Relaxed crystal structures

Pt2SnBi3 (Pm), relaxed in r2SCAN+rVV10:
{"group": "Pm", "cell": {"a": 5.589, "b": 4.028, "c": 6.804, "beta": 90.42}, "sites": [["Pt", "1a", 0, 0, 0], ["Pt", "1b", 0.4869, 0.5, 0.4892], ["Sn", "1a", 0.2129, 0, 0.3521], ["Bi", "1a", 0.7941, 0, 0.6245], ["Bi", "1b", 0.2845, 0.5, 0.8534], ["Bi", "1b", 0.7089, 0.5, 0.1328]]}

Cs4PtSn4 (P42/n), relaxed in r2SCAN+rVV10:
{"group": "P4_2/n", "origin": 1, "cell": {"a": 10.59, "c": 6.649}, "sites": [["Pt", "2b", 0, 0, 0.5], ["Sn", "8g", 0.1416, 0.0262, 0.1552], ["Cs", "8g", 0.31, 0.0477, 0.6521]]}

CsSnBi (Imm2), relaxed in r2SCAN+rVV10:
{"group": "Imm2", "cell": {"a": 7.308, "b": 6.824, "c": 9.996}, "sites": [["Cs", "2a", 0, 0, 0.5], ["Cs", "2b", 0, 0.5, 0.2588], ["Sn", "4c", 0.2029, 0, 0.1016], ["Bi", "4d", 0, 0.2228, 0.8864]]}

Cs3Sn3Bi (R3c), relaxed in r2SCAN+rVV10:
{"group": "R3c", "cell": {"a": 13.361, "c": 12.871}, "sites": [["Cs", "18b", 0.2485, 0.931, 0.246], ["Sn", "18b", 0.1116, 0.9768, 0.9575], ["Bi", "6a", 0, 0, 0.1546]]}

CsSnBi (Imm2), relaxed in PBE0:
{"group": "Imm2", "cell": {"a": 7.398, "b": 6.934, "c": 10.239}, "sites": [["Cs", "2a", 0, 0, 0.5], ["Cs", "2b", 0, 0.5, 0.2567], ["Sn", "4c", 0.2003, 0, 0.0972], ["Bi", "4d", 0, 0.2185, 0.8878]]}

Cs3Sn3Bi (R3m), relaxed in r2SCAN+rVV10:
{"group": "R3m", "cell": {"a": 7.811, "c": 19.286}, "sites": [["Cs", "3a", 0, 0, 0.826], ["Cs", "3a", 0, 0, 0.3395], ["Cs", "3a", 0, 0, 0.55], ["Sn", "9b", 0.8755, 0.1245, 0.0165], ["Bi", "3a", 0, 0, 0.1446]]}

Cs3Sn3Bi (P63), relaxed in r2SCAN+rVV10:
{"group": "P6_3", "cell": {"a": 9.922, "c": 8.907}, "sites": [["Cs", "6c", 0.3659, 0.2468, 0.42], ["Sn", "6c", 0.8294, 0.5113, -0.1767], ["Bi", "2b", "2/3", "1/3", 0.0967]]}
